Relaxed structures from a DFT study of interstitial Na in SiO2 (P3221)

They can include metastable forms and reference structures, such as a clean host or a free molecule. Learned potentials proposed many of the starting structures, and made any amorphous part.

A periodic cell (NaO96Si48, charge +1), relaxed in HSE06:
145
Lattice="-12.4556 4.3147 0 -2.4911 -12.9442 0 7.4733 4.3147 10.9336" pbc="T T T"
Si -6.243 -10.677 0.004
Si -3.668 -6.328 0.039
Si -1.389 -2.26 0.031
Si -11.167 -2.088 0.02
O -4.762 -10.431 0.598
O -12.393 2.501 0.633
O -7.248 -6.135 0.687
O -9.741 -1.826 0.714
O -4.755 -1.79 0.72
O -2.283 -11.166 0.847
O -2.254 -6.055 0.76
O -7.29 2.414 0.841
O -12.216 -5.943 0.871
O -9.867 1.84 0.936
O -9.749 -6.847 1.112
O -4.749 -6.795 1.142
O -12.231 -2.546 1.139
O -7.241 -2.531 1.099
O -2.354 -2.72 1.207
O -4.75 1.864 1.198
Si -3.663 -10.881 1.687
Si -11.244 2.057 1.723
Si -6.196 -6.586 1.821
Si -8.655 -2.27 1.819
Si -11.119 -6.555 1.897
Si -1.183 -6.557 1.858
Si -3.759 -2.286 1.883
Si -6.17 2.046 1.937
O -1.626 0.67 2.356
O -6.665 -7.972 2.497
O -11.669 -7.937 2.51
O -9.111 -3.633 2.547
O -11.658 0.689 2.453
O -1.696 -7.912 2.554
O -4.331 -3.583 2.619
O -6.556 0.668 2.677
O -3.488 -9.759 2.819
O 1.369 -1.079 2.804
O -8.514 -1.092 2.908
O -3.502 -1.092 2.928
O -6.131 -5.453 2.968
O -1.011 -5.431 2.997
O -6.076 3.242 3.017
O -10.913 -5.475 3.067
Si -2.517 0.023 3.545
Si -2.634 -8.651 3.629
Si -0.055 -4.315 3.646
Si -10.147 4.291 3.585
Si -7.572 -8.612 3.668
Si -5.214 -4.361 3.711
Si -10.008 -4.307 3.703
Si -7.592 -0.036 3.696
O -8.557 1.075 4.349
O 1.335 1.063 4.266
O -3.415 1.153 4.251
O -3.624 -7.614 4.371
O -8.433 -7.463 4.4
O -10.964 -3.201 4.374
O -0.967 -3.198 4.354
O -6.161 -3.317 4.488
O -1.521 -0.638 4.623
O -1.712 -9.364 4.738
O 0.932 -4.984 4.74
O -9.251 3.572 4.712
O -4.222 -5.076 4.758
O -9.061 -4.94 4.846
O -4.125 3.633 4.762
O -6.765 -0.781 4.861
Si -1.09 -1.98 5.4
Si -3.647 2.242 5.416
Si 1.26 2.199 5.408
Si -8.685 2.251 5.443
Si -3.71 -6.425 5.466
Si 1.336 -6.36 5.482
Si -8.607 -6.326 5.527
Si -6.235 -2.123 5.566
O 2.724 2.399 6.045
O -2.265 -6.155 6.114
O 0.314 -1.732 6.143
O -7.243 2.569 6.095
O -4.777 -1.828 6.183
O -2.272 2.512 6.204
O -7.224 -6.041 6.308
O -9.733 -1.86 6.292
O -4.775 1.697 6.435
O -2.206 -2.355 6.493
O 0.226 -6.801 6.558
O 2.763 -2.529 6.615
O 0.228 1.759 6.564
O -7.222 6.137 6.601
O -4.732 -6.819 6.658
O -7.241 -2.572 6.756
Si -3.615 -2.202 7.228
Si 3.762 2.038 7.214
Si -6.161 2.052 7.175
Si -1.203 -6.569 7.253
Si 1.328 -2.243 7.29
Si -1.18 2.045 7.293
Si -6.124 -6.494 7.389
Si -8.675 -2.269 7.424
O -3.941 -3.636 7.904
O -6.713 0.73 7.914
O -1.645 -7.939 7.972
O 0.785 -3.6 7.97
O -1.661 0.69 8.013
O 3.33 0.705 8
O 3.781 3.293 8.241
O -4.133 5.149 8.175
O 3.338 -7.921 8.265
O -5.92 3.205 8.271
O -1.103 -5.391 8.351
O -3.547 -1.091 8.392
O 1.464 -1.106 8.424
O -1.022 3.207 8.397
O 3.941 -5.407 8.513
O -5.934 -5.276 8.478
Si 2.175 -8.676 9.133
Si -0.16 -4.302 9.072
Si -4.822 -4.242 9.081
Si -2.609 0.003 9.117
Si 2.392 0.01 9.116
Si -7.562 0.067 9.107
Si -5.097 4.28 9.124
Si -0.082 4.311 9.091
O -1.095 -3.21 9.797
O -5.695 -3.069 9.809
O -3.566 1.09 9.819
O 1.448 1.118 9.802
O -6.174 5.251 9.842
O -1.013 5.425 9.788
O 1.272 -7.586 9.874
O 3.973 -3.172 9.861
Na -7.507 -4.257 10.022
O -3.951 -4.973 10.202
O 0.759 -5.026 10.185
O -1.693 -0.695 10.243
O 3.328 -0.658 10.248
O -6.522 -0.58 10.171
O 5.505 3.398 10.237
O 0.84 3.632 10.226
O -4.193 3.591 10.258
Si -1.205 -2.066 10.929
Si -6.03 -1.907 10.912
Si 1.301 2.26 10.928
Si -1.158 6.554 10.921

A periodic cell (NaO96Si48, charge +1), relaxed in DD-r2SCAN (41.7% exact exchange):
145
Lattice="-12.2604 4.2471 0 -2.4521 -12.7414 0 7.3562 4.2471 10.7833" pbc="T T T"
Si -6.133 -10.479 0.007
Si -3.605 -6.199 0.039
Si -1.365 -2.203 0.038
Si -10.978 -2.022 0.018
O -4.645 -10.258 0.557
O -7.086 -6.026 0.645
O -12.166 2.465 0.598
O -2.174 -5.951 0.707
O -9.542 -1.787 0.669
O -4.64 -1.76 0.671
O -11.969 -5.844 0.815
O -7.115 2.382 0.774
O -2.205 -10.994 0.87
O -9.663 1.819 0.977
O -9.541 -6.738 1.139
O -7.084 -2.494 1.128
O -4.631 -6.686 1.169
O -2.279 -2.682 1.231
O -11.994 -2.502 1.156
O -4.623 1.829 1.219
Si -3.595 -10.729 1.668
Si -11.061 2.006 1.707
Si -6.088 -6.501 1.802
Si -1.155 -6.472 1.827
Si -8.513 -2.26 1.799
Si -10.932 -6.474 1.871
Si -3.698 -2.272 1.858
Si -6.058 1.99 1.905
O -1.629 0.622 2.289
O -11.512 -7.852 2.431
O -6.588 -7.884 2.429
O -11.5 0.635 2.388
O -1.695 -7.829 2.467
O -9.004 -3.622 2.475
O -4.298 -3.57 2.537
O -6.485 0.614 2.594
O -3.459 -9.647 2.826
O 1.315 -1.102 2.818
O -8.412 -1.125 2.921
O -3.48 -1.109 2.929
O -6.065 -5.411 2.975
O -1.027 -5.383 2.991
O -6.003 3.149 3.008
O -10.777 -5.429 3.064
Si -2.513 0.029 3.495
Si -10.012 4.228 3.538
Si -7.484 -8.476 3.618
Si -2.615 -8.511 3.578
Si -0.088 -4.246 3.597
Si -7.504 -0.034 3.648
Si -5.166 -4.288 3.665
Si -9.889 -4.242 3.654
O 1.296 1.095 4.172
O -3.4 1.179 4.15
O -3.585 -7.445 4.275
O -8.339 -7.311 4.302
O -10.829 -3.115 4.28
O -0.984 -3.103 4.253
O -8.45 1.102 4.25
O -6.095 -3.212 4.39
O -1.527 -0.576 4.598
O -1.698 -9.167 4.709
O -4.178 -4.945 4.736
O 0.884 -4.866 4.714
O -9.117 3.567 4.686
O -4.086 3.621 4.736
O -8.952 -4.823 4.814
O -6.678 -0.712 4.838
Si -1.06 -1.918 5.324
Si -3.575 2.234 5.339
Si 1.261 2.196 5.334
Si -3.636 -6.293 5.392
Si -8.463 -6.204 5.449
Si 1.322 -6.238 5.411
Si -8.535 2.244 5.369
Si -6.125 -2.056 5.493
O 2.733 2.371 5.924
O -2.181 -6.048 5.998
O 0.361 -1.701 6.014
O -7.083 2.526 5.978
O -4.655 -1.786 6.059
O -2.177 2.475 6.066
O -7.059 -5.938 6.169
O -9.532 -1.829 6.162
O -4.646 1.675 6.393
O 0.271 -6.694 6.522
O -2.116 -2.311 6.451
O 0.281 1.739 6.512
O -4.608 -6.711 6.601
O 2.765 -2.484 6.558
O -7.061 6.043 6.556
O -7.08 -2.524 6.7
Si -3.541 -2.18 7.13
Si -6.051 1.994 7.082
Si 3.716 1.983 7.117
Si -1.174 -6.483 7.162
Si 1.318 -2.226 7.187
Si -1.143 1.995 7.189
Si -6.015 -6.407 7.281
Si -8.527 -2.251 7.321
O -1.645 -7.852 7.833
O -3.897 -3.614 7.756
O 0.75 -3.58 7.82
O 3.249 0.647 7.849
O -6.63 0.671 7.768
O -1.655 0.64 7.859
O -4.1 5.03 8.011
O 3.269 -7.835 8.119
O -5.862 3.105 8.213
O 3.69 3.197 8.172
O -1.114 -5.34 8.282
O -3.513 -1.109 8.317
O 1.407 -1.124 8.344
O -1.038 3.122 8.318
O 3.849 -5.353 8.432
O -5.862 -5.22 8.39
Si -4.768 -4.166 8.949
Si -0.184 -4.225 8.949
Si 2.112 -8.538 9.014
Si -2.59 0.012 8.992
Si 2.318 0.014 8.99
Si -7.476 0.072 8.981
Si -5.049 4.217 9.001
Si -0.117 4.249 8.97
O -1.1 -3.104 9.623
O -5.631 -2.975 9.624
O -3.53 1.127 9.64
O 1.391 1.147 9.626
O -1.035 5.387 9.613
O 1.228 -7.415 9.699
O 3.876 -3.072 9.683
O -6.111 5.215 9.671
Na -7.404 -4.166 9.887
O 0.723 -4.893 10.09
O -3.914 -4.843 10.099
O -1.689 -0.631 10.145
O 3.239 -0.598 10.148
O -6.453 -0.523 10.071
O 5.391 3.388 10.148
O 0.788 3.621 10.131
O -4.15 3.589 10.158
Si -1.171 -2 10.781
Si -5.922 -1.85 10.757
Si 1.284 2.249 10.78
Si -1.128 6.481 10.77

A periodic cell (NaO96Si48, charge +1), relaxed in r2SCAN:
145
Lattice="-12.2978 4.2601 0 -2.4596 -12.7802 0 7.3787 4.2601 10.8319" pbc="T T T"
Si -6.142 -10.498 0.008
Si -8.543 -6.253 0
Si -3.616 -6.213 0.036
Si -1.365 -2.199 0.04
Si -11.002 -2.013 0.015
O -4.63 -10.283 0.54
O -7.078 -6.029 0.631
O -12.18 2.481 0.586
O -2.157 -5.965 0.678
O -9.542 -1.778 0.651
O -4.631 -1.758 0.653
O -7.099 2.405 0.743
O -11.971 -5.841 0.795
O -2.183 -11.038 0.905
O -9.66 1.813 1.02
O -9.539 -6.77 1.167
O -4.619 -6.723 1.198
O -12.003 -2.517 1.178
O -7.081 -2.517 1.16
O -4.605 1.821 1.245
O -2.261 -2.703 1.256
Si -3.601 -10.772 1.685
Si -11.088 2 1.722
Si -6.1 -6.532 1.814
Si -1.154 -6.504 1.827
Si -8.536 -2.279 1.81
Si -10.958 -6.504 1.877
Si -3.705 -2.292 1.864
Si -6.067 1.984 1.908
O -1.642 0.598 2.288
O -11.556 -7.902 2.411
O -6.616 -7.936 2.423
O -1.702 -7.886 2.445
O -11.541 0.606 2.382
O -9.045 -3.664 2.463
O -4.313 -3.618 2.516
O -6.514 0.584 2.571
O -3.496 -9.693 2.871
O 1.296 -1.126 2.863
O -6.1 -5.451 3.018
O -1.061 -5.419 3.02
O -8.463 -1.153 2.966
O -3.516 -1.133 2.967
O -6.041 3.136 3.042
O -10.835 -5.469 3.103
Si -2.539 0.027 3.516
Si -7.522 -8.504 3.637
Si -2.629 -8.533 3.594
Si -0.11 -4.261 3.611
Si -10.051 4.243 3.555
Si -9.937 -4.257 3.671
Si -5.188 -4.301 3.681
Si -7.538 -0.034 3.662
O -3.445 1.198 4.149
O -1.022 -3.095 4.245
O -8.495 1.126 4.244
O 1.283 1.119 4.172
O -3.606 -7.44 4.271
O -8.397 -7.321 4.301
O -10.893 -3.111 4.278
O -6.131 -3.196 4.379
O -1.546 -0.549 4.65
O -9.138 3.612 4.727
O -1.698 -9.162 4.751
O -4.187 -4.923 4.783
O 0.867 -4.857 4.759
O -4.107 3.66 4.785
O -8.989 -4.812 4.858
O -6.693 -0.678 4.879
Si -1.06 -1.917 5.348
Si -3.633 -6.295 5.418
Si 1.326 -6.25 5.436
Si 1.277 2.217 5.358
Si -8.551 2.262 5.391
Si -3.581 2.251 5.366
Si -8.487 -6.215 5.473
Si -6.133 -2.047 5.512
O 2.775 2.388 5.925
O -2.155 -6.05 6.009
O 0.391 -1.703 6.011
O -7.075 2.54 5.986
O -4.639 -1.782 6.061
O -2.149 2.492 6.063
O -7.052 -5.946 6.165
O -9.534 -1.82 6.158
O -2.089 -2.335 6.513
O -4.628 1.672 6.456
O -4.592 -6.741 6.647
O 0.302 -6.73 6.584
O 2.801 -2.498 6.606
O 0.317 1.742 6.566
O -7.055 6.055 6.618
O -7.075 -2.539 6.741
Si -6.063 1.986 7.12
Si -1.169 -6.513 7.202
Si -3.541 -2.197 7.165
Si 1.328 -2.244 7.214
Si -1.137 1.992 7.219
Si 3.732 1.977 7.151
Si -6.027 -6.438 7.307
Si -8.547 -2.268 7.344
O -3.909 -3.653 7.773
O 0.753 -3.621 7.83
O -6.654 0.638 7.783
O -1.658 -7.904 7.85
O -1.658 0.613 7.869
O 3.253 0.616 7.862
O -4.118 5.012 8.01
O 3.274 -7.889 8.125
O 3.666 3.186 8.233
O -5.911 3.09 8.285
O -1.135 -5.375 8.351
O -5.898 -5.252 8.442
O -3.541 -1.128 8.375
O 1.381 -1.145 8.398
O -1.069 3.115 8.378
O 3.842 -5.392 8.489
Si -4.793 -4.177 8.988
Si -0.19 -4.235 8.993
Si -2.605 0.015 9.031
Si 2.307 0.012 9.029
Si -7.514 0.07 9.021
Si -5.077 4.229 9.04
Si -0.135 4.262 9.013
Si 2.102 -8.563 9.052
O -1.118 -3.089 9.644
O -5.662 -2.956 9.64
O 1.367 1.168 9.645
O -1.066 5.423 9.635
O 1.21 -7.412 9.716
O 3.855 -3.066 9.696
O -3.556 1.155 9.657
O -6.15 5.254 9.687
Na -7.439 -4.155 9.933
O -6.484 -0.493 10.145
O 0.728 -4.872 10.164
O -3.936 -4.827 10.173
O -1.695 -0.601 10.215
O 3.234 -0.576 10.217
O 5.391 3.425 10.221
O -4.163 3.634 10.226
O 0.777 3.657 10.204
Si -5.933 -1.841 10.808
Si 1.289 2.263 10.83
Si -1.125 6.512 10.82
